Relaxed structures from a DFT study of the reaction BH3(g) → BH2* + H* (dissociative adsorption) at two neighbouring top atoms (bare C and bare C) on otherwise H-covered 4H-SiC(000-1)

They can include metastable forms and reference structures, such as a clean host or a free molecule. Learned potentials proposed many of the starting structures, and made any amorphous part.

A slab (BC48H25Si48, net moment 1 μB), relaxed in r2SCAN+rVV10 with the first 36 atoms held:
122
Lattice="10.6518 0 0 -5.3259 9.2247 0 0 0 25" pbc="T T F"
H 3.551 0 6
H 8.877 0 6
H 0.888 1.538 6
H 6.213 1.538 6
H -1.775 3.075 6
H 3.551 3.075 6
H 0.888 4.612 6
H 6.213 4.612 6
H -1.775 6.15 6
H 3.551 6.15 6
H -4.438 7.687 6
H 0.888 7.687 6
Si 3.551 0 7.49
Si 8.877 0 7.49
Si 0.888 1.538 7.49
Si 6.213 1.538 7.49
Si -1.775 3.075 7.49
Si 3.551 3.075 7.49
Si 0.888 4.612 7.49
Si 6.213 4.612 7.49
Si -1.775 6.15 7.49
Si 3.551 6.15 7.49
Si -4.438 7.687 7.49
Si 0.888 7.687 7.49
C 0 0 8.117
C 5.326 0 8.117
C 2.663 1.538 8.117
C 7.989 1.538 8.117
C 0 3.075 8.117
C 5.326 3.075 8.117
C -2.663 4.612 8.117
C 2.663 4.612 8.117
C 0 6.15 8.117
C 5.326 6.15 8.117
C -2.663 7.687 8.117
C 2.663 7.687 8.117
Si 2.662 1.536 10.009
Si 7.989 1.536 10.007
Si -0.001 3.074 10.008
Si 5.324 3.073 10.009
Si -2.663 4.612 10.007
Si 2.662 4.61 10.009
Si -0.001 6.15 10.008
Si 5.325 6.149 10.007
Si -2.664 7.686 10.008
Si 2.662 7.687 10.007
Si -0.001 9.223 10.008
Si 5.325 9.223 10.008
C 3.551 0 10.643
C 8.877 0.001 10.643
C 0.887 1.538 10.642
C 6.216 1.538 10.641
C -1.775 3.076 10.644
C 3.55 3.075 10.647
C 0.887 4.614 10.642
C 6.215 4.613 10.641
C -1.775 6.15 10.644
C 3.551 6.151 10.64
C -4.438 7.687 10.643
C 0.889 7.688 10.643
Si 0.883 1.528 12.529
Si 6.21 1.531 12.528
Si 3.549 3.067 12.539
Si 8.873 3.071 12.531
Si 0.883 4.609 12.528
Si 6.215 4.611 12.526
Si -1.776 6.15 12.531
Si 3.548 6.149 12.525
Si 0.882 7.682 12.53
Si 6.213 7.687 12.53
Si -1.779 9.217 12.533
Si 3.547 9.221 12.529
C 4.443 4.62 13.148
C 1.772 0.001 13.157
C 4.446 1.533 13.154
C 9.762 1.537 13.161
C 1.765 3.074 13.154
C 7.1 3.075 13.16
C -0.89 4.613 13.162
C 1.776 6.147 13.158
C -3.549 6.15 13.158
C -0.885 7.685 13.161
C 4.437 7.688 13.157
C 1.777 9.223 13.159
Si 1.809 0.011 15.069
Si 7.101 0.003 15.056
Si -0.881 1.541 15.058
Si 4.433 1.504 15.077
Si 1.764 3.074 15.064
Si 7.096 3.075 15.056
Si -0.888 4.627 15.059
Si 4.448 4.625 15.054
Si -3.543 6.164 15.055
Si 1.777 6.157 15.053
Si -0.893 7.723 15.072
Si 4.448 7.697 15.053
C 3.553 3.071 15.482
C 8.876 0.001 15.647
C 8.873 3.077 15.647
C 6.218 4.616 15.649
C 3.552 6.153 15.647
C -4.436 7.691 15.64
C 0.891 7.685 15.642
C 0.885 1.535 15.653
C 6.213 1.533 15.651
C 0.886 4.616 15.652
C -1.775 6.158 15.651
C -1.78 9.219 15.687
H 8.872 3.075 16.748
H 6.215 4.615 16.749
H 3.552 6.152 16.747
H -4.411 7.71 16.739
H 0.87 7.702 16.741
H 3.55 9.223 16.747
H 0.911 1.518 16.752
H 6.189 1.515 16.75
H 0.885 4.619 16.752
H -1.778 6.188 16.751
B 3.561 0.139 17.351
H 3.653 1.343 17.648
H -2.819 8.976 17.845
H -0.812 8.784 17.851
